V3W3RhGa (R3)

V3W3RhGa was modelled from V6RhGa (Pm-3; itself a constructed crystal) by making a 1 + 1 superlattice of V and Mo (111) planes, then replacing Mo by W.

We optimised the atoms and lattice with plane-wave r2SCAN in VASP, keeping the symmetry. We then ran optB86b-vdW (VASP) on the result. For comparison we relaxed it with PBEsol (GPAW) and the machine-learned potential PET-OMat-S.

Computing times, on virtual CPUs of a shared Intel Xeon server
Method | k-points | One run
r2SCAN (VASP) | 8×8×8 | not given
r2SCAN (GPAW) | 8×8×8 | 4.2 min on 8 CPUs
PBEsol (GPAW) | 8×8×8 | 1.8 min on 8 CPUs
optB86b-vdW (VASP) | 8×8×8 | not given
MS2 (VASP) | 8×8×8 | not given
MGGAC (VASP) | 8×8×8 | not given
PET-OMat-S | n/a | under 1 s on 1 CPU
One run is the wall time to compute the 8-atom cell from scratch, at fixed geometry with those k-points, plus any analysis of its bands, orbitals and charges, which differs between methods.

The density of states is a broadened average over interpolated bands, and can be 20% or more from the value at the Fermi level itself.

Property | r2SCAN | PBEsol | PET-OMat-S | optB86b-vdW
Formation energy (eV/atom) | −0.128 | −0.122 | −0.125 | n/a
Volume per atom (Å³) | 14.44 | 14.26 | 14.63 | n/a
Bulk modulus (GPa) | n/a | n/a | 226 | n/a
Density of states at E_F (states/eV per atom) | 1.23 | 1.34 | n/a | 1.33

It has no band gap in r2SCAN, and the states at the Fermi level are mainly V d and W d.

At 0 K, PET-OMat-S finds no imaginary vibration in a supercell of 64 atoms.

data_V3W3RhGa
_symmetry_space_group_name_H-M 'R3'
_symmetry_Int_Tables_number 146
_cell_length_a 6.906
_cell_length_b 6.906
_cell_length_c 8.391
_cell_angle_alpha 90
_cell_angle_beta 90
_cell_angle_gamma 120
loop_
_atom_site_label
_atom_site_fract_x
_atom_site_fract_y
_atom_site_fract_z
W1 0.2487 0.0003 0.2484
V1 0.6621 0.0756 0.0862
Ga1 0 0 0.5077
Rh1 0 0 0.9886